Relaxed structures: Amm2 BaTiO3(100) on F-43m ScNiSb(100)

5 cells of BaTiO3(100) on 4 of ScNiSb(100), with [031] along [01-1]; the film is strained by −4.3% and −4.5% in the plane and +7.6% along its normal. The learned potential PET-MAD placed the film on the substrate, for up to three pairs of terminations. DFT then relaxed up to 6 Å on each side of the interface, with the rest of the substrate held and the rest of the film rigid, and the same atoms of each slab alone.

The interface (25 Ba, 32 Ni, 75 O, 32 Sb, 32 Sc and 25 Ti atoms), relaxed in r2SCAN+rVV10:
221
Lattice="0 8.5783 0 -8.5783 0 0 0 0 57.6" pbc="T T F"
Ni -4.287 2.142 6.713
Ni -8.576 6.431 6.713
Sb -0.002 0.063 7.828
Sb -0.002 4.222 7.833
Sb -4.291 4.352 7.828
Sb -4.291 8.511 7.833
Sc -6.446 2.144 7.958
Sc -2.136 2.144 7.958
Sc -6.425 6.433 7.958
Sc -2.156 6.433 7.958
Ni -6.432 4.287 9.443
Ni -2.144 4.288 9.444
Ni -6.433 8.577 9.444
Ni -2.143 8.576 9.443
Sc -4.289 0.002 10.913
Sb -6.439 2.143 10.945
Sb -2.142 2.142 10.945
Sc -4.288 4.286 10.913
Sc 0 4.291 10.913
Sb -6.431 6.431 10.945
Sb -2.15 6.433 10.945
Sc -8.577 8.575 10.913
Ni -4.289 2.145 12.43
Ni 0 2.145 12.43
Ni -4.289 6.434 12.43
Ni 0 6.434 12.43
Sb -4.289 0 13.947
Sb 0 0 13.947
Sc -6.434 2.145 13.947
Sc -2.145 2.145 13.947
Sb -4.289 4.289 13.947
Sb 0 4.289 13.947
Sc -6.434 6.434 13.947
Sc -2.145 6.434 13.947
Ni -6.434 0 15.463
Ni -2.145 0 15.463
Ni -6.434 4.289 15.463
Ni -2.145 4.289 15.463
Sc -4.289 0 16.979
Sc 0 0 16.979
Sb -6.434 2.145 16.979
Sb -2.145 2.145 16.979
Sc -4.289 4.289 16.979
Sc 0 4.289 16.979
Sb -6.434 6.434 16.979
Sb -2.145 6.434 16.979
Ni -4.289 2.145 18.496
Ni 0 2.145 18.496
Ni -4.289 6.434 18.496
Ni 0 6.434 18.496
Sb -4.289 0 20.012
Sb 0 0 20.012
Sc -6.434 2.145 20.012
Sc -2.145 2.145 20.012
Sb -4.289 4.289 20.012
Sb 0 4.289 20.012
Sc -6.434 6.434 20.012
Sc -2.145 6.434 20.012
Ni -6.434 0 21.529
Ni -2.145 0 21.529
Ni -6.434 4.289 21.529
Ni -2.145 4.289 21.529
Sc -4.289 0 23.045
Sc 0 0 23.045
Sb -6.434 2.145 23.045
Sb -2.145 2.145 23.045
Sc -4.289 4.289 23.045
Sc 0 4.289 23.045
Sb -6.434 6.434 23.045
Sb -2.145 6.434 23.045
Ni -4.289 2.145 24.562
Ni 0 2.145 24.562
Ni -4.289 6.434 24.562
Ni 0 6.434 24.562
Sc -6.433 2.123 26.02
Sc -2.147 2.164 26.019
Sc -6.433 6.42 26.047
Sc -2.146 6.445 26.048
Sb -4.29 4.29 26.122
Sb 0 4.297 26.106
Sb -4.29 8.576 26.122
Sb -0.002 8.569 26.107
Ni -2.148 0.008 27.566
Ni -6.433 4.277 27.565
Ni -2.151 4.336 27.613
Ni -6.43 8.529 27.613
Sb -2.089 2.116 28.94
Sb -6.494 2.169 28.941
Sb -6.362 6.297 29.045
Sb -2.223 6.567 29.046
Sc -0.134 4.435 29.286
Sc -8.45 8.427 29.286
Sc -4.478 0.17 29.408
Sc -4.107 4.115 29.405
Ni -0.003 2.142 30.263
Ni -4.293 6.43 30.402
O -0.759 4.665 31.353
O -7.833 8.193 31.355
O -3.551 3.91 31.548
O -5.041 0.37 31.552
Ti -0.007 6.429 31.566
Ti -6.737 1.351 31.699
Ti -1.855 2.928 31.693
O -2.579 1.255 32.089
O -0.008 2.14 32.08
O -6.013 3.024 32.092
Ti -5.294 4.764 32.163
O -6.939 5.64 32.179
O -1.653 7.217 32.181
Ti -3.298 8.093 32.164
O -4.296 6.428 32.264
Ba -0.796 0.443 33.974
Ba -4.296 2.139 34.006
Ba -7.797 3.836 33.974
Ba -2.538 5.552 34.046
Ba -6.055 7.304 34.046
O -6.819 1.217 34.108
O -1.774 3.061 34.111
O -5.125 4.687 34.126
O -3.467 8.17 34.126
O -0.007 6.428 34.231
Ti -6.864 1.283 35.998
Ti -1.73 2.995 35.999
Ti -0.008 6.428 36.045
O -2.574 1.29 36.148
O -0.007 2.139 36.133
O -6.019 2.988 36.146
Ti -5.16 4.711 36.068
O -4.297 6.428 36.138
Ti -3.434 8.145 36.068
O -5.146 0.427 36.191
O -3.448 3.85 36.192
O -0.87 4.708 36.196
O -6.854 5.565 36.197
O -1.739 7.29 36.196
O -7.724 8.149 36.195
Ba -0.869 0.422 38.184
Ba -4.3 2.137 38.184
Ba -7.732 3.853 38.184
Ba -2.585 5.569 38.184
Ba -6.016 7.284 38.184
O -6.863 1.283 38.419
O -1.716 2.999 38.419
O -5.147 4.715 38.419
O -0.001 6.43 38.419
O -3.432 8.146 38.419
Ti -6.892 1.266 40.233
Ti -1.745 2.982 40.233
Ti -5.177 4.697 40.233
Ti -0.03 6.413 40.233
Ti -3.461 8.129 40.233
O -5.128 0.445 40.468
O -2.566 1.3 40.47
O -8.559 2.161 40.468
O -5.997 3.015 40.47
O -3.412 3.876 40.468
O -0.851 4.731 40.47
O -6.843 5.592 40.468
O -4.282 6.447 40.47
O -1.697 7.308 40.468
O -7.713 8.162 40.47
Ba -0.869 0.422 42.459
Ba -4.3 2.137 42.459
Ba -7.732 3.853 42.459
Ba -2.585 5.569 42.459
Ba -6.016 7.284 42.459
O -6.863 1.283 42.694
O -1.716 2.999 42.694
O -5.147 4.715 42.694
O -0.001 6.43 42.694
O -3.432 8.146 42.694
Ti -6.892 1.266 44.509
Ti -1.745 2.982 44.509
Ti -5.177 4.697 44.509
Ti -0.03 6.413 44.509
Ti -3.461 8.129 44.509
O -5.128 0.445 44.743
O -2.566 1.3 44.746
O -8.559 2.161 44.743
O -5.997 3.015 44.746
O -3.412 3.876 44.743
O -0.851 4.731 44.746
O -6.843 5.592 44.743
O -4.282 6.447 44.746
O -1.697 7.308 44.743
O -7.713 8.162 44.746
Ba -0.859 0.426 46.75
Ba -4.29 2.142 46.75
Ba -7.721 3.858 46.75
Ba -2.574 5.573 46.75
Ba -6.005 7.289 46.75
O -6.86 1.288 46.851
O -1.713 3.004 46.851
O -5.145 4.72 46.851
O -8.576 6.435 46.851
O -3.429 8.151 46.851
Ti -6.862 1.286 48.832
Ti -1.715 3.002 48.832
Ti -5.146 4.717 48.832
Ti 0.001 6.433 48.832
Ti -3.431 8.149 48.832
O -5.143 0.432 48.882
O -2.57 1.287 48.882
O -8.574 2.147 48.882
O -6.001 3.003 48.882
O -3.427 3.863 48.882
O -0.854 4.718 48.882
O -6.858 5.579 48.882
O -4.285 6.434 48.882
O -1.711 7.294 48.882
O -7.717 8.15 48.882
Ba -0.858 0.424 50.845
Ba -4.289 2.14 50.845
Ba -7.721 3.856 50.845
Ba -2.574 5.571 50.845
Ba -6.005 7.287 50.845
O -6.858 1.288 50.877
O -1.712 3.004 50.877
O -5.143 4.719 50.877
O -8.574 6.435 50.877
O -3.427 8.151 50.877

The strained slab of Amm2 BaTiO3(100) alone (25 Ba, 75 O and 25 Ti atoms), relaxed in r2SCAN+rVV10:
125
Lattice="0 8.5783 0 -8.5783 0 0 0 0 32" pbc="T T F"
O -5.195 0.402 6.593
O -2.622 1.262 6.595
O -0.048 2.118 6.593
O -6.054 2.978 6.595
O -3.479 3.833 6.594
O -0.907 4.694 6.595
O -6.911 5.549 6.594
O -4.338 6.409 6.595
O -1.764 7.265 6.593
O -7.769 8.125 6.595
Ti -6.848 1.283 6.703
Ti -1.701 2.998 6.703
Ti -5.132 4.714 6.703
Ti -8.564 6.43 6.703
Ti -3.417 8.145 6.703
Ba -0.87 0.416 8.568
O -6.877 1.272 8.649
Ba -4.301 2.132 8.568
O -1.73 2.988 8.649
Ba -7.732 3.847 8.568
O -5.162 4.704 8.649
Ba -2.585 5.563 8.569
O -0.015 6.419 8.649
Ba -6.017 7.279 8.568
O -3.446 8.135 8.649
Ti -6.877 1.273 10.634
Ti -1.73 2.988 10.634
Ti -5.162 4.704 10.634
Ti -0.015 6.42 10.634
Ti -3.446 8.135 10.634
O -5.159 0.414 10.721
O -2.587 1.274 10.721
O -0.012 2.13 10.721
O -6.018 2.989 10.721
O -3.444 3.845 10.721
O -0.871 4.705 10.721
O -6.875 5.561 10.721
O -4.302 6.421 10.721
O -1.728 7.277 10.721
O -7.734 8.136 10.721
Ba -0.875 0.413 12.705
Ba -4.307 2.129 12.705
Ba -7.738 3.845 12.705
Ba -2.591 5.56 12.705
Ba -6.022 7.276 12.705
O -6.87 1.275 12.94
O -1.723 2.991 12.94
O -5.154 4.706 12.94
O -0.007 6.422 12.94
O -3.438 8.137 12.94
Ti -6.899 1.258 14.754
Ti -1.752 2.973 14.754
Ti -5.183 4.689 14.754
Ti -0.036 6.405 14.754
Ti -3.467 8.12 14.754
O -5.134 0.437 14.989
O -2.573 1.291 14.991
O -8.566 2.152 14.989
O -6.004 3.007 14.991
O -3.418 3.868 14.989
O -0.857 4.722 14.991
O -6.85 5.584 14.989
O -4.288 6.438 14.991
O -1.703 7.299 14.989
O -7.72 8.154 14.991
Ba -0.875 0.413 16.98
Ba -4.307 2.129 16.98
Ba -7.738 3.845 16.98
Ba -2.591 5.56 16.98
Ba -6.022 7.276 16.98
O -6.87 1.275 17.215
O -1.723 2.991 17.215
O -5.154 4.706 17.215
O -0.007 6.422 17.215
O -3.438 8.137 17.215
Ti -6.899 1.258 19.03
Ti -1.752 2.973 19.03
Ti -5.183 4.689 19.03
Ti -0.036 6.405 19.03
Ti -3.467 8.12 19.03
O -5.134 0.437 19.264
O -2.573 1.291 19.267
O -8.566 2.152 19.264
O -6.004 3.007 19.267
O -3.418 3.868 19.264
O -0.857 4.722 19.267
O -6.85 5.584 19.264
O -4.288 6.438 19.267
O -1.703 7.299 19.264
O -7.72 8.154 19.267
Ba -0.865 0.418 21.271
Ba -4.296 2.134 21.271
Ba -7.728 3.849 21.271
Ba -2.581 5.565 21.271
Ba -6.012 7.28 21.271
O -6.867 1.28 21.372
O -1.72 2.995 21.372
O -5.151 4.711 21.372
O -0.004 6.427 21.372
O -3.435 8.142 21.372
O -5.149 0.423 23.403
Ti -6.869 1.278 23.353
O -2.576 1.279 23.404
O -0.002 2.139 23.403
O -6.007 2.994 23.404
Ti -1.722 2.993 23.353
O -3.433 3.855 23.403
Ti -5.153 4.709 23.353
O -0.86 4.71 23.404
O -6.865 5.57 23.403
O -4.292 6.426 23.404
Ti -0.006 6.425 23.353
O -1.718 7.286 23.403
O -7.723 8.141 23.404
Ti -3.437 8.14 23.353
Ba -0.865 0.416 25.366
O -6.865 1.28 25.398
Ba -4.296 2.132 25.366
O -1.718 2.995 25.398
Ba -7.727 3.847 25.366
O -5.149 4.711 25.398
Ba -2.58 5.563 25.366
O -0.002 6.427 25.398
Ba -6.011 7.279 25.366
O -3.433 8.142 25.398

The interface (25 Ba, 32 Ni, 75 O, 32 Sb, 32 Sc and 25 Ti atoms), relaxed in r2SCAN+rVV10:
221
Lattice="0 8.5783 0 -8.5783 0 0 0 0 60.48" pbc="T T F"
Ni -4.287 2.142 7.701
Ni -8.576 6.431 7.701
Sb -0.002 0.063 8.816
Sb -0.002 4.222 8.821
Sb -4.291 4.352 8.816
Sb -4.291 8.511 8.821
Sc -6.446 2.144 8.946
Sc -2.136 2.144 8.946
Sc -6.425 6.433 8.946
Sc -2.156 6.433 8.946
Ni -6.432 4.287 10.431
Ni -2.144 4.288 10.432
Ni -6.433 8.577 10.432
Ni -2.143 8.576 10.431
Sc -4.289 0.002 11.901
Sb -6.439 2.143 11.932
Sb -2.142 2.142 11.933
Sc -4.288 4.286 11.901
Sc 0 4.291 11.901
Sb -6.431 6.431 11.933
Sb -2.15 6.433 11.932
Sc -8.577 8.575 11.901
Ni -4.289 2.145 13.418
Ni 0 2.145 13.418
Ni -4.289 6.434 13.418
Ni 0 6.434 13.418
Sb -4.289 0 14.934
Sb 0 0 14.934
Sc -6.434 2.145 14.934
Sc -2.145 2.145 14.934
Sb -4.289 4.289 14.934
Sb 0 4.289 14.934
Sc -6.434 6.434 14.934
Sc -2.145 6.434 14.934
Ni -6.434 0 16.451
Ni -2.145 0 16.451
Ni -6.434 4.289 16.451
Ni -2.145 4.289 16.451
Sc -4.289 0 17.967
Sc 0 0 17.967
Sb -6.434 2.145 17.967
Sb -2.145 2.145 17.967
Sc -4.289 4.289 17.967
Sc 0 4.289 17.967
Sb -6.434 6.434 17.967
Sb -2.145 6.434 17.967
Ni -4.289 2.145 19.484
Ni 0 2.145 19.484
Ni -4.289 6.434 19.484
Ni 0 6.434 19.484
Sb -4.289 0 21
Sb 0 0 21
Sc -6.434 2.145 21
Sc -2.145 2.145 21
Sb -4.289 4.289 21
Sb 0 4.289 21
Sc -6.434 6.434 21
Sc -2.145 6.434 21
Ni -6.434 0 22.517
Ni -2.145 0 22.517
Ni -6.434 4.289 22.517
Ni -2.145 4.289 22.517
Sc -4.289 0 24.033
Sc 0 0 24.033
Sb -6.434 2.145 24.033
Sb -2.145 2.145 24.033
Sc -4.289 4.289 24.033
Sc 0 4.289 24.033
Sb -6.434 6.434 24.033
Sb -2.145 6.434 24.033
Ni -4.289 2.145 25.549
Ni 0 2.145 25.549
Ni -4.289 6.434 25.549
Ni 0 6.434 25.549
Sb -4.293 0 27.036
Sb -4.295 4.284 27.032
Sb -0.006 4.289 27.041
Sb -0.004 8.573 27.045
Sc -6.442 2.14 27.089
Sc -2.144 2.141 27.085
Sc -6.43 6.427 27.083
Sc -2.156 6.433 27.083
Ni -6.434 4.294 28.55
Ni -2.164 4.298 28.548
Ni -6.427 8.558 28.555
Ni -2.16 8.558 28.554
Sc -4.311 4.281 30.004
Sc -0.023 4.407 29.994
Sc -8.577 8.435 30.003
Sc -4.287 8.562 30.011
Sb -6.359 2.129 30.189
Sb -2.236 2.144 30.175
Sb -6.407 6.424 30.194
Sb -2.199 6.42 30.196
Ni -0.011 2.135 31.08
Ni -4.312 6.392 31.655
Ba -5.272 0.39 33.636
Ba -3.433 3.731 33.633
Ba -6.932 5.457 33.621
Ba -1.764 7.238 33.644
Ba -0.063 2.06 33.75
O -4.347 6.353 33.693
O -2.671 1.193 33.904
O -6.036 2.927 33.907
O -0.901 4.654 33.88
O -7.799 8.042 33.877
Ti -4.352 6.348 35.591
Ti -2.651 1.196 35.716
Ti -6.055 2.923 35.717
Ti -0.915 4.642 35.701
Ti -7.787 8.053 35.699
O -5.196 4.649 35.829
O -2.647 5.499 35.807
O -6.059 7.195 35.806
O -3.511 8.048 35.833
O -0.926 0.339 35.879
O -6.923 1.194 35.866
O -4.354 2.058 35.91
O -1.784 2.923 35.864
O -7.78 3.777 35.883
O -0.064 6.348 35.9
Ba -5.214 0.328 37.9
Ba -0.067 2.055 37.908
Ba -3.498 3.784 37.9
Ba -6.919 5.492 37.9
Ba -1.793 7.199 37.9
O -2.636 1.196 38.054
O -6.063 2.923 38.054
O -0.925 4.636 38.054
O -4.35 6.349 38.059
O -7.775 8.062 38.054
Ti -2.656 1.188 39.899
Ti -6.087 2.904 39.899
Ti -0.94 4.619 39.899
Ti -4.372 6.335 39.899
Ti -7.803 8.051 39.899
O -0.891 0.367 40.134
O -6.908 1.222 40.136
O -4.323 2.083 40.134
O -1.761 2.937 40.136
O -7.754 3.798 40.134
O -5.192 4.653 40.136
O -2.607 5.514 40.134
O -0.046 6.369 40.136
O -6.038 7.23 40.134
O -3.477 8.084 40.136
Ba -5.211 0.344 42.125
Ba -0.064 2.059 42.125
Ba -3.495 3.775 42.125
Ba -6.927 5.491 42.125
Ba -1.78 7.206 42.125
O -2.627 1.205 42.36
O -6.058 2.921 42.36
O -0.911 4.637 42.36
O -4.343 6.352 42.36
O -7.774 8.068 42.36
Ti -2.656 1.188 44.175
Ti -6.087 2.904 44.175
Ti -0.94 4.619 44.175
Ti -4.372 6.335 44.175
Ti -7.803 8.051 44.175
O -0.891 0.367 44.409
O -6.908 1.222 44.412
O -4.323 2.083 44.409
O -1.761 2.937 44.412
O -7.754 3.798 44.409
O -5.192 4.653 44.412
O -2.607 5.514 44.409
O -0.046 6.369 44.412
O -6.038 7.23 44.409
O -3.477 8.084 44.412
Ba -5.211 0.344 46.401
Ba -0.064 2.059 46.401
Ba -3.495 3.775 46.401
Ba -6.927 5.491 46.401
Ba -1.78 7.206 46.401
O -2.627 1.205 46.636
O -6.058 2.921 46.636
O -0.911 4.637 46.636
O -4.343 6.352 46.636
O -7.774 8.068 46.636
Ti -2.637 1.203 48.483
Ti -6.068 2.918 48.483
Ti -0.921 4.634 48.483
Ti -4.352 6.35 48.483
Ti -7.784 8.065 48.483
O -0.908 0.35 48.647
O -6.913 1.204 48.648
O -4.34 2.066 48.647
O -1.766 2.92 48.648
O -7.771 3.782 48.647
O -5.197 4.636 48.648
O -2.624 5.497 48.647
O -0.05 6.351 48.648
O -6.055 7.213 48.647
O -3.481 8.067 48.648
Ba -5.201 0.344 50.69
Ba -0.054 2.06 50.69
Ba -3.486 3.776 50.69
Ba -6.917 5.491 50.69
Ba -1.77 7.207 50.69
O -2.627 1.204 50.798
O -6.059 2.92 50.798
O -0.912 4.636 50.798
O -4.343 6.351 50.798
O -7.774 8.067 50.798
Ti -2.631 1.205 52.643
Ti -6.062 2.92 52.643
Ti -0.915 4.636 52.643
Ti -4.347 6.352 52.643
Ti -7.778 8.067 52.643
O -0.906 0.346 52.853
O -6.91 1.202 52.853
O -4.337 2.062 52.853
O -1.763 2.918 52.853
O -7.768 3.778 52.853
O -5.194 4.633 52.853
O -2.621 5.493 52.853
O -0.047 6.349 52.853
O -6.053 7.209 52.853
O -3.478 8.065 52.853

The strained slab of Amm2 BaTiO3(100) alone (25 Ba, 75 O and 25 Ti atoms), relaxed in r2SCAN+rVV10:
125
Lattice="0 8.5783 0 -8.5783 0 0 0 0 32" pbc="T T F"
Ba -5.241 0.308 6.434
Ba -0.094 2.023 6.434
Ba -3.525 3.739 6.434
Ba -6.957 5.455 6.434
Ba -1.81 7.17 6.434
O -2.667 1.165 6.504
O -6.098 2.881 6.504
O -0.951 4.596 6.504
O -4.383 6.312 6.504
O -7.814 8.027 6.504
Ti -2.668 1.165 8.372
Ti -6.099 2.881 8.372
Ti -0.952 4.596 8.372
Ti -4.383 6.312 8.372
Ti -7.815 8.028 8.372
O -0.951 0.309 8.501
O -6.956 1.165 8.505
O -4.382 2.024 8.501
O -1.809 2.881 8.505
O -7.813 3.74 8.501
O -5.24 4.597 8.505
O -2.666 5.456 8.501
O -0.093 6.312 8.505
O -6.098 7.171 8.501
O -3.525 8.028 8.505
Ba -5.243 0.306 10.558
Ba -0.096 2.021 10.558
Ba -3.527 3.737 10.558
Ba -6.959 5.453 10.558
Ba -1.812 7.168 10.558
O -2.663 1.167 10.676
O -6.095 2.883 10.676
O -0.948 4.598 10.676
O -4.379 6.314 10.676
O -7.81 8.03 10.676
Ti -2.684 1.155 12.531
Ti -6.115 2.871 12.531
Ti -0.968 4.586 12.531
Ti -4.399 6.302 12.531
Ti -7.831 8.018 12.531
O -0.919 0.334 12.765
O -6.936 1.188 12.768
O -4.351 2.05 12.765
O -1.789 2.904 12.768
O -7.782 3.765 12.765
O -5.22 4.62 12.768
O -2.635 5.481 12.765
O -0.073 6.335 12.768
O -6.066 7.197 12.765
O -3.505 8.051 12.768
Ba -5.239 0.311 14.757
Ba -0.092 2.026 14.757
Ba -3.523 3.742 14.757
Ba -6.954 5.458 14.757
Ba -1.807 7.173 14.757
O -2.655 1.172 14.992
O -6.086 2.888 14.992
O -0.939 4.604 14.992
O -4.37 6.319 14.992
O -7.802 8.035 14.992
Ti -2.684 1.155 16.806
Ti -6.115 2.871 16.806
Ti -0.968 4.586 16.806
Ti -4.399 6.302 16.806
Ti -7.831 8.018 16.806
O -0.919 0.334 17.041
O -6.936 1.188 17.043
O -4.351 2.05 17.041
O -1.789 2.904 17.043
O -7.782 3.765 17.041
O -5.22 4.62 17.043
O -2.635 5.481 17.041
O -0.073 6.335 17.043
O -6.066 7.197 17.041
O -3.505 8.051 17.043
Ba -5.239 0.311 19.033
Ba -0.092 2.026 19.033
Ba -3.523 3.742 19.033
Ba -6.954 5.458 19.033
Ba -1.807 7.173 19.033
O -2.655 1.172 19.268
O -6.086 2.888 19.268
O -0.939 4.604 19.268
O -4.37 6.319 19.268
O -7.802 8.035 19.268
Ti -2.664 1.17 21.115
Ti -6.096 2.885 21.115
Ti -0.949 4.601 21.115
Ti -4.38 6.317 21.115
Ti -7.811 8.032 21.115
O -0.936 0.317 21.278
O -6.941 1.171 21.28
O -4.367 2.033 21.278
O -1.794 2.887 21.28
O -7.799 3.749 21.278
O -5.225 4.603 21.28
O -2.652 5.464 21.278
O -0.078 6.318 21.28
O -6.083 7.18 21.278
O -3.509 8.034 21.28
Ba -5.229 0.311 23.322
Ba -0.082 2.027 23.322
Ba -3.514 3.742 23.322
Ba -6.945 5.458 23.322
Ba -1.798 7.174 23.322
O -2.655 1.171 23.43
O -6.087 2.887 23.43
O -0.94 4.603 23.43
O -4.371 6.318 23.43
O -7.802 8.034 23.43
Ti -2.659 1.172 25.275
Ti -6.09 2.887 25.275
Ti -0.943 4.603 25.275
Ti -4.375 6.319 25.275
Ti -7.806 8.034 25.275
O -0.933 0.313 25.485
O -6.938 1.169 25.485
O -4.365 2.029 25.485
O -1.79 2.885 25.485
O -7.796 3.744 25.485
O -5.222 4.6 25.485
O -2.649 5.46 25.485
O -0.075 6.316 25.485
O -6.08 7.176 25.485
O -3.506 8.032 25.485
